Relaxed structures from a DFT study of these cases:
- the reaction C4H4N* + H2O → pyrrole + OH* at a full inhibitor layer of pyrrole (bound by pyrrole + OH* → C4H4N* + H2O; 3.3 per nm²) on amorphous HfO2 with 6.7 OH per nm²
- H2O adsorbed on a full inhibitor layer of pyrrole (bound by pyrrole + OH* → C4H4N* + H2O; 3.3 per nm²) on amorphous HfO2 with 6.7 OH per nm²

They can include metastable forms and reference structures, such as a clean host or a free molecule. Learned potentials proposed many of the starting structures, and made any amorphous part.

A slab (C16H28Hf28N4O60), relaxed in r2SCAN+rVV10 with the first 49 atoms held:
136
Lattice="11.0452 0 0 -0.3012 10.8186 0 0 0 32.5" pbc="T T F"
H 3.936 6.808 6
O 4.147 7.473 6.655
H 0.503 1.544 7.021
H 2.618 3.776 7.005
O 1.034 0.885 7.479
O 1.971 3.436 7.627
H 6.892 8.544 7.691
O 1.544 9.102 7.869
O 9.528 8.735 8.066
Hf 3.057 7.979 8.209
H 4.377 10.627 8.22
O 2.018 6.307 8.3
O 4.565 9.685 8.312
O 6.901 8.257 8.61
Hf -0.088 9.996 8.559
O 10.165 4.413 8.75
Hf 2.333 1.742 8.914
O 4.261 1.958 8.916
Hf 1.026 4.792 8.981
H 6.879 6.044 8.958
O 9.872 0.572 9.287
O 6.962 5.309 9.578
O 7.571 2.533 9.751
Hf 8.725 8.243 9.782
O 1.72 0.124 9.932
Hf 5.617 9.168 10.042
O 1.548 3.061 10.13
Hf 8.717 4.309 10.109
O 3.958 7.954 10.117
Hf 5.618 2.347 10.356
O 9.403 6.454 10.389
O 10.53 9.066 10.431
O 5.564 0.263 10.567
Hf 8.797 1.012 10.78
O 7.66 9.826 10.836
O 0.983 5.385 10.872
O 5.046 4.194 10.951
O 6.887 7.56 10.973
O 9.74 2.813 11.216
Hf 6.206 5.764 11.69
O 1.466 8.172 11.661
Hf 0.733 10.249 11.7
Hf -0.152 6.857 11.828
Hf 0.517 3.438 11.92
O 7.726 4.499 11.956
O 4.279 2.079 12.061
O 6.846 1.814 12.203
Hf 3.387 7.977 12.179
O 5.192 9.052 12.168
O 9.997 0.184 12.243
O 1.026 1.5 12.347
O 4.184 6.147 12.385
O 10.265 5.04 12.591
O 2.837 10.198 12.594
Hf 5.12 0.298 12.682
Hf 4.008 3.961 12.791
O 9.385 8.121 12.788
Hf 7.358 8.7 12.751
O 2.025 4.117 13.197
O 6.795 6.859 13.414
Hf 7.422 3.18 13.569
O 5.776 4.317 13.599
O 6.642 10.433 13.556
O 0.462 9.902 13.711
O 0.382 6.865 13.887
Hf 10.807 1.08 13.975
O 8.868 1.774 14.238
O -0.04 3.16 14.208
O 3.005 8.097 14.243
O 3.774 2.827 14.563
Hf 10.257 5.138 14.575
O 4.432 0.223 14.699
Hf 10.134 8.595 14.727
O 8.262 4.731 14.834
Hf 2.249 10.105 14.759
O 7.891 8.693 14.924
H 4.93 6.662 14.957
O 1.599 1.197 15.062
O 6.572 1.894 15.125
Hf 7.954 0.214 15.151
Hf 1.857 3.351 15.184
Hf 7.488 6.624 15.315
O 9.632 10.524 15.318
O 3.203 5.225 15.37
Hf 1.864 6.867 15.385
O 9.52 6.826 15.598
O 0.77 5.085 15.835
O 5.437 6.538 15.774
O 0.888 8.602 15.835
Hf 4.766 1.867 15.917
H 6.548 3.869 16.758
O 5.605 3.689 16.859
O 0.491 2.723 17.035
O 3.198 3.096 16.959
Hf 4.231 5.237 17.046
N 2.725 10.373 16.951
O 3 7.036 17.148
N 7.459 0.097 17.236
H 4.853 10.502 17.236
H 0.723 1.826 17.32
C 4.183 0.072 17.542
N 7.3 6.14 17.49
H 7.261 8.799 17.545
H 0.715 10.275 17.591
H 9.037 4.936 17.69
H 7.417 2.179 17.769
H 0.628 3.302 17.81
H 2.908 7.725 17.812
C 1.725 10.574 17.838
H 2.936 2.817 17.851
C 7.182 9.771 18.005
C 7.387 1.159 18.12
C 8.125 5.288 18.153
H 5.579 7.231 18.18
C 6.211 6.361 18.336
H 1.329 5.853 18.513
C 3.871 0.552 18.824
C 2.494 0.375 18.997
N 3.228 4.97 18.974
C 1.858 5.102 19.076
C 7.115 10.095 19.341
C 7.362 0.69 19.415
C 7.615 4.968 19.406
H 4.584 0.948 19.53
C 6.413 5.676 19.536
C 3.579 3.946 19.829
H 1.902 0.647 19.856
H 4.611 3.639 19.919
C 1.353 4.183 19.978
H 8.065 4.303 20.128
H 7.11 9.395 20.163
H 7.317 1.294 20.309
H 0.325 4.108 20.303
H 5.757 5.706 20.392
C 2.462 3.444 20.464
H 2.45 2.665 21.21

A slab (C16H28Hf28N4O60), relaxed in r2SCAN+rVV10 with the first 49 atoms held:
136
Lattice="11.0452 0 0 -0.3012 10.8186 0 0 0 32.5" pbc="T T F"
H 3.936 6.808 6
O 4.147 7.473 6.655
H 0.503 1.544 7.021
H 2.618 3.776 7.005
O 1.034 0.885 7.479
O 1.971 3.436 7.627
H 6.892 8.544 7.691
O 1.544 9.102 7.869
O 9.528 8.735 8.066
Hf 3.057 7.979 8.209
H 4.377 10.627 8.22
O 2.018 6.307 8.3
O 4.565 9.685 8.312
O 6.901 8.257 8.61
Hf -0.088 9.996 8.559
O 10.165 4.413 8.75
Hf 2.333 1.742 8.914
O 4.261 1.958 8.916
Hf 1.026 4.792 8.981
H 6.879 6.044 8.958
O 9.872 0.572 9.287
O 6.962 5.309 9.578
O 7.571 2.533 9.751
Hf 8.725 8.243 9.782
O 1.72 0.124 9.932
Hf 5.617 9.168 10.042
O 1.548 3.061 10.13
Hf 8.717 4.309 10.109
O 3.958 7.954 10.117
Hf 5.618 2.347 10.356
O 9.403 6.454 10.389
O 10.53 9.066 10.431
O 5.564 0.263 10.567
Hf 8.797 1.012 10.78
O 7.66 9.826 10.836
O 0.983 5.385 10.872
O 5.046 4.194 10.951
O 6.887 7.56 10.973
O 9.74 2.813 11.216
Hf 6.206 5.764 11.69
O 1.466 8.172 11.661
Hf 0.733 10.249 11.7
Hf -0.152 6.857 11.828
Hf 0.517 3.438 11.92
O 7.726 4.499 11.956
O 4.279 2.079 12.061
O 6.846 1.814 12.203
Hf 3.387 7.977 12.179
O 5.192 9.052 12.168
O 9.996 0.186 12.242
O 1.026 1.503 12.35
O 4.189 6.151 12.381
O 10.271 5.041 12.597
O 2.834 10.196 12.595
Hf 5.112 0.295 12.688
Hf 4.032 3.967 12.78
O 9.393 8.121 12.794
Hf 7.36 8.698 12.754
O 2.044 4.119 13.153
O 6.796 6.859 13.411
Hf 7.42 3.177 13.574
O 5.787 4.333 13.596
O 6.638 10.431 13.556
O 0.461 9.913 13.718
O 0.388 6.853 13.904
Hf 10.799 1.079 13.979
O -0.04 3.163 14.201
O 8.863 1.78 14.262
O 2.988 8.101 14.258
O 3.804 2.816 14.54
Hf 10.259 5.146 14.584
O 4.422 0.201 14.709
Hf 10.134 8.594 14.738
O 8.268 4.73 14.829
Hf 2.234 10.092 14.78
H 4.938 6.562 14.92
O 7.887 8.687 14.924
O 1.568 1.244 15.074
O 6.546 1.89 15.121
Hf 1.89 3.367 15.081
Hf 7.941 0.209 15.157
O 3.201 5.223 15.302
Hf 7.484 6.615 15.317
O 9.621 10.521 15.315
Hf 1.868 6.857 15.416
O 9.523 6.825 15.608
O 5.432 6.483 15.75
O 0.893 8.615 15.841
Hf 4.744 1.846 15.93
O 0.771 5.012 15.854
O 3.074 3.102 16.912
O 5.548 3.632 16.918
H 6.496 3.81 16.872
Hf 4.191 5.215 17.031
N 2.668 10.486 16.965
N 7.427 0.087 17.23
O 2.969 6.957 17.168
H 4.795 10.446 17.301
N 7.28 6.147 17.477
H 7.112 8.784 17.513
H 0.638 10.622 17.533
C 4.154 0.097 17.575
H 9.067 5.025 17.722
H 7.482 2.162 17.788
H 2.766 2.832 17.791
C 1.666 10.803 17.811
H 2.958 7.545 17.968
C 7.077 9.752 17.985
C 7.389 1.141 18.125
H 5.523 7.207 18.149
C 8.138 5.351 18.168
C 6.18 6.357 18.317
C 3.851 0.642 18.833
H 1.435 5.912 18.835
C 2.457 0.59 18.973
N 3.32 4.904 19.004
C 6.995 10.063 19.323
C 7.313 0.659 19.413
C 7.641 5.06 19.434
C 2.041 5.23 19.412
O 3.169 8.256 19.431
H 4.575 1.003 19.545
C 6.415 5.729 19.54
H 2.808 9.151 19.507
H 1.869 0.974 19.793
H 4.772 3.549 19.794
C 3.779 3.96 19.898
H 2.683 7.697 20.049
H 6.928 9.355 20.134
H 8.119 4.443 20.179
H 7.281 1.256 20.312
H 5.759 5.761 20.395
C 1.708 4.522 20.548
C 2.825 3.708 20.861
H 0.775 4.585 21.086
H 2.926 3.032 21.697

A slab (C16H26Hf28N4O59), relaxed in r2SCAN+rVV10 with the first 49 atoms held:
133
Lattice="11.0452 0 0 -0.3012 10.8186 0 0 0 32.5" pbc="T T F"
H 3.936 6.808 6
O 4.147 7.473 6.655
H 0.503 1.544 7.021
H 2.618 3.776 7.005
O 1.034 0.885 7.479
O 1.971 3.436 7.627
H 6.892 8.544 7.691
O 1.544 9.102 7.869
O 9.528 8.735 8.066
Hf 3.057 7.979 8.209
H 4.377 10.627 8.22
O 2.018 6.307 8.3
O 4.565 9.685 8.312
O 6.901 8.257 8.61
Hf -0.088 9.996 8.559
O 10.165 4.413 8.75
Hf 2.333 1.742 8.914
O 4.261 1.958 8.916
Hf 1.026 4.792 8.981
H 6.879 6.044 8.958
O 9.872 0.572 9.287
O 6.962 5.309 9.578
O 7.571 2.533 9.751
Hf 8.725 8.243 9.782
O 1.72 0.124 9.932
Hf 5.617 9.168 10.042
O 1.548 3.061 10.13
Hf 8.717 4.309 10.109
O 3.958 7.954 10.117
Hf 5.618 2.347 10.356
O 9.403 6.454 10.389
O 10.53 9.066 10.431
O 5.564 0.263 10.567
Hf 8.797 1.012 10.78
O 7.66 9.826 10.836
O 0.983 5.385 10.872
O 5.046 4.194 10.951
O 6.887 7.56 10.973
O 9.74 2.813 11.216
Hf 6.206 5.764 11.69
O 1.466 8.172 11.661
Hf 0.733 10.249 11.7
Hf -0.152 6.857 11.828
Hf 0.517 3.438 11.92
O 7.726 4.499 11.956
O 4.279 2.079 12.061
O 6.846 1.814 12.203
Hf 3.387 7.977 12.179
O 5.192 9.052 12.168
O 9.999 0.187 12.241
O 1.029 1.505 12.352
O 4.186 6.15 12.38
O 10.269 5.041 12.595
O 2.834 10.194 12.592
Hf 5.112 0.295 12.687
Hf 4.029 3.966 12.778
O 9.392 8.121 12.793
Hf 7.358 8.699 12.754
O 2.042 4.13 13.163
O 6.791 6.86 13.413
Hf 7.417 3.175 13.575
O 5.784 4.334 13.595
O 6.636 10.431 13.558
O 0.463 9.914 13.72
O 0.387 6.852 13.899
Hf 10.801 1.08 13.981
O -0.039 3.163 14.203
O 8.864 1.781 14.258
O 2.987 8.1 14.257
O 3.8 2.831 14.544
Hf 10.252 5.141 14.581
O 4.417 0.216 14.699
Hf 10.13 8.596 14.736
O 8.262 4.729 14.83
Hf 2.238 10.096 14.78
O 7.886 8.688 14.924
H 4.923 6.603 14.954
O 1.57 1.247 15.078
O 6.549 1.89 15.127
Hf 1.89 3.37 15.092
Hf 7.941 0.211 15.158
O 3.199 5.242 15.343
Hf 7.479 6.617 15.318
O 9.62 10.522 15.312
Hf 1.855 6.856 15.4
O 9.519 6.823 15.6
O 5.429 6.511 15.776
O 0.885 8.605 15.842
Hf 4.742 1.851 15.933
O 0.763 5.016 15.85
H 6.5 3.826 16.847
O 3.079 3.105 16.923
O 5.553 3.647 16.905
N 2.688 10.442 16.954
Hf 4.204 5.218 17.062
N 7.443 0.081 17.233
O 2.956 6.991 17.186
H 4.816 10.449 17.287
C 4.17 0.098 17.548
N 7.297 6.128 17.477
H 7.188 8.779 17.523
H 0.66 10.535 17.541
H 9.079 4.994 17.706
H 7.449 2.158 17.787
H 2.766 2.815 17.796
C 1.686 10.744 17.808
H 2.817 7.612 17.906
C 7.126 9.748 17.992
C 7.384 1.136 18.127
C 8.156 5.328 18.16
H 5.562 7.203 18.159
C 6.206 6.344 18.326
C 3.856 0.643 18.806
H 1.413 5.837 18.792
C 2.469 0.561 18.953
N 3.343 4.925 19.019
C 2.015 5.131 19.342
C 7.046 10.061 19.329
C 7.329 0.656 19.416
C 7.67 5.041 19.432
H 4.574 1.029 19.511
C 6.45 5.717 19.55
H 1.878 0.926 19.778
H 4.823 3.605 19.828
C 3.802 3.951 19.886
H 7.014 9.354 20.144
H 8.153 4.423 20.173
H 7.288 1.253 20.315
C 1.65 4.321 20.394
H 5.802 5.754 20.411
C 2.797 3.566 20.745
H 0.681 4.294 20.869
H 2.883 2.84 21.54

A slab (C16H26Hf28N4O59), relaxed in r2SCAN+rVV10 with the first 49 atoms held:
133
Lattice="11.0452 0 0 -0.3012 10.8186 0 0 0 32.5" pbc="T T F"
H 3.936 6.808 6
O 4.147 7.473 6.655
H 0.503 1.544 7.021
H 2.618 3.776 7.005
O 1.034 0.885 7.479
O 1.971 3.436 7.627
H 6.892 8.544 7.691
O 1.544 9.102 7.869
O 9.528 8.735 8.066
Hf 3.057 7.979 8.209
H 4.377 10.627 8.22
O 2.018 6.307 8.3
O 4.565 9.685 8.312
O 6.901 8.257 8.61
Hf -0.088 9.996 8.559
O 10.165 4.413 8.75
Hf 2.333 1.742 8.914
O 4.261 1.958 8.916
Hf 1.026 4.792 8.981
H 6.879 6.044 8.958
O 9.872 0.572 9.287
O 6.962 5.309 9.578
O 7.571 2.533 9.751
Hf 8.725 8.243 9.782
O 1.72 0.124 9.932
Hf 5.617 9.168 10.042
O 1.548 3.061 10.13
Hf 8.717 4.309 10.109
O 3.958 7.954 10.117
Hf 5.618 2.347 10.356
O 9.403 6.454 10.389
O 10.53 9.066 10.431
O 5.564 0.263 10.567
Hf 8.797 1.012 10.78
O 7.66 9.826 10.836
O 0.983 5.385 10.872
O 5.046 4.194 10.951
O 6.887 7.56 10.973
O 9.74 2.813 11.216
Hf 6.206 5.764 11.69
O 1.466 8.172 11.661
Hf 0.733 10.249 11.7
Hf -0.152 6.857 11.828
Hf 0.517 3.438 11.92
O 7.726 4.499 11.956
O 4.279 2.079 12.061
O 6.846 1.814 12.203
Hf 3.387 7.977 12.179
O 5.192 9.052 12.168
O 9.999 0.187 12.241
O 1.029 1.505 12.352
O 4.186 6.15 12.381
O 10.269 5.04 12.595
O 2.835 10.194 12.591
Hf 5.112 0.295 12.687
Hf 4.029 3.966 12.778
O 9.392 8.121 12.793
Hf 7.358 8.698 12.754
O 2.042 4.129 13.163
O 6.791 6.86 13.413
Hf 7.417 3.175 13.575
O 5.784 4.333 13.595
O 6.636 10.431 13.558
O 0.463 9.913 13.72
O 0.387 6.852 13.899
Hf 10.801 1.08 13.981
O -0.04 3.163 14.204
O 8.863 1.78 14.258
O 2.987 8.101 14.258
O 3.8 2.831 14.545
Hf 10.252 5.141 14.581
O 4.417 0.215 14.699
Hf 10.13 8.596 14.736
O 8.263 4.728 14.829
Hf 2.238 10.096 14.78
O 7.886 8.687 14.923
H 4.924 6.602 14.955
O 1.57 1.247 15.079
O 6.55 1.89 15.128
Hf 1.89 3.369 15.092
Hf 7.941 0.211 15.158
O 3.2 5.242 15.343
Hf 7.48 6.616 15.318
O 9.62 10.521 15.312
Hf 1.855 6.856 15.4
O 9.519 6.823 15.6
O 5.429 6.511 15.777
O 0.885 8.605 15.842
Hf 4.742 1.851 15.933
O 0.764 5.016 15.85
O 3.078 3.105 16.923
O 5.552 3.645 16.907
H 6.5 3.824 16.854
N 2.686 10.442 16.954
Hf 4.204 5.217 17.062
N 7.44 0.076 17.232
O 2.956 6.991 17.186
H 4.813 10.452 17.29
C 4.166 0.102 17.55
N 7.298 6.123 17.477
H 7.178 8.773 17.515
H 0.658 10.529 17.54
H 9.076 4.983 17.703
H 7.448 2.151 17.793
H 2.766 2.815 17.796
C 1.683 10.742 17.808
H 2.816 7.61 17.907
C 7.116 9.74 17.987
C 7.379 1.128 18.129
C 8.154 5.32 18.159
H 5.566 7.203 18.159
C 6.208 6.342 18.327
C 3.849 0.645 18.808
H 1.41 5.834 18.784
C 2.463 0.559 18.953
N 3.34 4.925 19.018
C 2.01 5.13 19.337
C 7.029 10.048 19.325
C 7.314 0.643 19.417
C 7.669 5.034 19.431
H 4.565 1.032 19.514
C 6.451 5.714 19.55
H 1.871 0.921 19.779
H 4.819 3.607 19.833
C 3.798 3.953 19.887
H 6.991 9.339 20.137
H 8.15 4.414 20.171
H 7.271 1.237 20.317
C 1.643 4.32 20.389
H 5.804 5.752 20.411
C 2.791 3.567 20.744
H 0.673 4.293 20.861
H 2.874 2.842 21.539

A slab (C12H23Hf28N3O60), relaxed in r2SCAN+rVV10 with the first 49 atoms held:
126
Lattice="11.0452 0 0 -0.3012 10.8186 0 0 0 32.5" pbc="T T F"
H 3.936 6.808 6
O 4.147 7.473 6.655
H 0.503 1.544 7.021
H 2.618 3.776 7.005
O 1.034 0.885 7.479
O 1.971 3.436 7.627
H 6.892 8.544 7.691
O 1.544 9.102 7.869
O 9.528 8.735 8.066
Hf 3.057 7.979 8.209
H 4.377 10.627 8.22
O 2.018 6.307 8.3
O 4.565 9.685 8.312
O 6.901 8.257 8.61
Hf -0.088 9.996 8.559
O 10.165 4.413 8.75
Hf 2.333 1.742 8.914
O 4.261 1.958 8.916
Hf 1.026 4.792 8.981
H 6.879 6.044 8.958
O 9.872 0.572 9.287
O 6.962 5.309 9.578
O 7.571 2.533 9.751
Hf 8.725 8.243 9.782
O 1.72 0.124 9.932
Hf 5.617 9.168 10.042
O 1.548 3.061 10.13
Hf 8.717 4.309 10.109
O 3.958 7.954 10.117
Hf 5.618 2.347 10.356
O 9.403 6.454 10.389
O 10.53 9.066 10.431
O 5.564 0.263 10.567
Hf 8.797 1.012 10.78
O 7.66 9.826 10.836
O 0.983 5.385 10.872
O 5.046 4.194 10.951
O 6.887 7.56 10.973
O 9.74 2.813 11.216
Hf 6.206 5.764 11.69
O 1.466 8.172 11.661
Hf 0.733 10.249 11.7
Hf -0.152 6.857 11.828
Hf 0.517 3.438 11.92
O 7.726 4.499 11.956
O 4.279 2.079 12.061
O 6.846 1.814 12.203
Hf 3.387 7.977 12.179
O 5.192 9.052 12.168
O 9.98 0.182 12.257
O 1.016 1.496 12.347
O 4.173 6.143 12.355
O 10.271 5.037 12.596
O 2.823 10.197 12.59
Hf 5.113 0.295 12.694
Hf 7.364 8.708 12.75
Hf 4.021 3.954 12.768
O 9.404 8.113 12.802
O 2.049 4.107 13.156
O 6.794 6.888 13.434
O 6.64 10.442 13.547
Hf 7.437 3.168 13.574
O 5.782 4.371 13.572
O 0.451 9.91 13.725
O 0.404 6.834 13.902
Hf 10.791 1.078 13.985
O -0.035 3.155 14.191
O 8.86 1.787 14.277
O 2.982 8.098 14.262
O 3.836 2.809 14.563
Hf 10.259 5.128 14.585
O 4.417 0.146 14.71
Hf 10.145 8.609 14.742
O 8.278 4.732 14.846
Hf 2.223 10.072 14.792
H 5.511 5.326 14.856
O 7.914 8.734 14.906
O 6.49 1.927 14.998
O 1.567 1.236 15.066
Hf 1.901 3.344 15.083
Hf 7.925 0.199 15.164
O 3.194 5.189 15.327
Hf 7.527 6.67 15.339
Hf 1.878 6.823 15.388
O 9.621 10.535 15.359
O 9.548 6.829 15.612
O 5.684 5.797 15.722
O 0.902 8.583 15.848
Hf 4.772 1.77 15.94
O 0.768 4.984 15.853
O 3.077 3.073 16.921
H 6.5 3.606 16.941
O 7.042 0.285 16.958
Hf 4.22 5.083 17.038
N 2.615 10.491 16.976
O 5.566 3.432 17.102
O 2.932 6.826 17.217
H 4.734 10.327 17.221
N 7.194 6.966 17.481
H 0.914 0.003 17.568
C 4.136 0.003 17.561
H 5.141 7.557 17.631
H 6.881 10.509 17.7
C 1.958 0.099 17.83
H 2.763 2.772 17.79
H 2.772 7.34 18.013
C 5.956 7.034 18.116
H 9.135 6.462 18.18
C 8.097 6.613 18.44
C 3.912 0.618 18.799
H 1.501 5.291 18.854
C 2.52 0.698 18.958
N 3.574 4.781 19.082
H 4.665 0.962 19.492
C 2.247 4.809 19.47
C 6.118 6.766 19.473
C 7.476 6.471 19.673
H 1.99 1.146 19.784
H 5.316 3.93 19.981
C 4.25 4.087 20.061
H 5.337 6.773 20.217
H 7.951 6.183 20.597
C 2.093 4.153 20.673
C 3.38 3.694 21.054
H 1.171 4.036 21.221
H 3.637 3.15 21.95

A slab (C12H23Hf28N3O60), relaxed in r2SCAN+rVV10 with the first 49 atoms held:
126
Lattice="11.0452 0 0 -0.3012 10.8186 0 0 0 32.5" pbc="T T F"
H 3.936 6.808 6
O 4.146 7.474 6.655
H 0.503 1.544 7.021
H 2.618 3.776 7.005
O 1.034 0.885 7.479
O 1.971 3.436 7.627
H 6.892 8.544 7.691
O 1.544 9.102 7.87
O 9.528 8.735 8.066
Hf 3.057 7.979 8.209
H 4.377 10.627 8.22
O 2.018 6.307 8.3
O 4.565 9.685 8.312
O 6.901 8.256 8.61
Hf -0.088 9.996 8.558
O 10.165 4.413 8.75
Hf 2.333 1.742 8.914
O 4.261 1.958 8.916
Hf 1.026 4.792 8.981
H 6.879 6.044 8.958
O 9.872 0.572 9.287
O 6.962 5.309 9.578
O 7.57 2.533 9.751
Hf 8.725 8.243 9.782
O 1.72 0.124 9.932
Hf 5.617 9.168 10.042
O 1.548 3.061 10.13
Hf 8.717 4.309 10.109
O 3.958 7.954 10.117
Hf 5.618 2.347 10.356
O 9.403 6.454 10.39
O 10.53 9.066 10.431
O 5.564 0.263 10.567
Hf 8.797 1.012 10.78
O 7.66 9.826 10.836
O 0.983 5.385 10.872
O 5.046 4.194 10.951
O 6.887 7.56 10.973
O 9.74 2.813 11.216
Hf 6.206 5.764 11.69
O 1.466 8.172 11.661
Hf 0.732 10.249 11.7
Hf -0.152 6.857 11.828
Hf 0.517 3.438 11.92
O 7.726 4.499 11.956
O 4.279 2.08 12.061
O 6.846 1.814 12.203
Hf 3.387 7.977 12.179
O 5.192 9.052 12.168
O 9.98 0.185 12.255
O 1.014 1.497 12.352
O 4.182 6.151 12.384
O 10.271 5.038 12.597
O 2.822 10.195 12.596
Hf 5.121 0.305 12.697
Hf 4.04 3.957 12.789
O 9.393 8.116 12.805
Hf 7.362 8.699 12.752
O 2.052 4.105 13.164
O 6.796 6.868 13.413
O 6.649 10.435 13.55
Hf 7.421 3.183 13.566
O 5.793 4.363 13.58
O 0.441 9.907 13.725
O 0.395 6.838 13.903
Hf 10.784 1.075 13.987
O -0.036 3.155 14.199
O 8.857 1.786 14.288
O 2.979 8.09 14.26
O 3.827 2.799 14.561
Hf 10.26 5.131 14.586
O 4.413 0.159 14.711
Hf 10.126 8.595 14.748
O 8.27 4.73 14.841
Hf 2.219 10.077 14.781
H 4.973 6.379 14.887
O 7.883 8.69 14.939
O 6.481 1.914 14.965
O 1.56 1.232 15.072
Hf 1.906 3.342 15.087
Hf 7.912 0.218 15.166
O 3.204 5.203 15.333
Hf 7.491 6.621 15.321
Hf 1.865 6.835 15.4
O 9.597 10.522 15.355
O 9.531 6.82 15.608
O 5.445 6.382 15.735
O 0.886 8.585 15.849
Hf 4.786 1.784 15.937
O 0.773 4.994 15.854
O 3.11 3.063 16.919
H 6.551 3.709 16.945
O 7.011 0.388 16.961
O 5.598 3.559 16.98
Hf 4.227 5.142 17.045
N 2.619 10.466 16.962
O 2.965 6.912 17.197
H 4.735 10.304 17.184
N 7.286 6.296 17.5
C 3.84 10.793 17.542
H 0.619 10.774 17.571
C 1.965 0.053 17.829
H 2.794 2.774 17.791
H 6.858 10.684 17.753
H 9.146 5.344 17.868
H 5.44 7.258 18.033
H 2.789 7.449 17.975
C 8.183 5.628 18.27
C 6.147 6.476 18.293
C 3.922 0.564 18.794
H 1.418 5.647 18.769
C 2.53 0.633 18.964
N 3.395 4.852 19.025
C 2.065 5.018 19.361
H 4.679 0.892 19.49
C 7.673 5.394 19.542
C 6.395 5.964 19.568
H 2.001 1.067 19.797
H 4.954 3.673 19.894
C 3.918 3.969 19.948
H 8.174 4.874 20.344
H 5.712 5.999 20.402
C 1.76 4.272 20.478
C 2.95 3.602 20.858
H 0.803 4.233 20.975
H 3.087 2.943 21.702
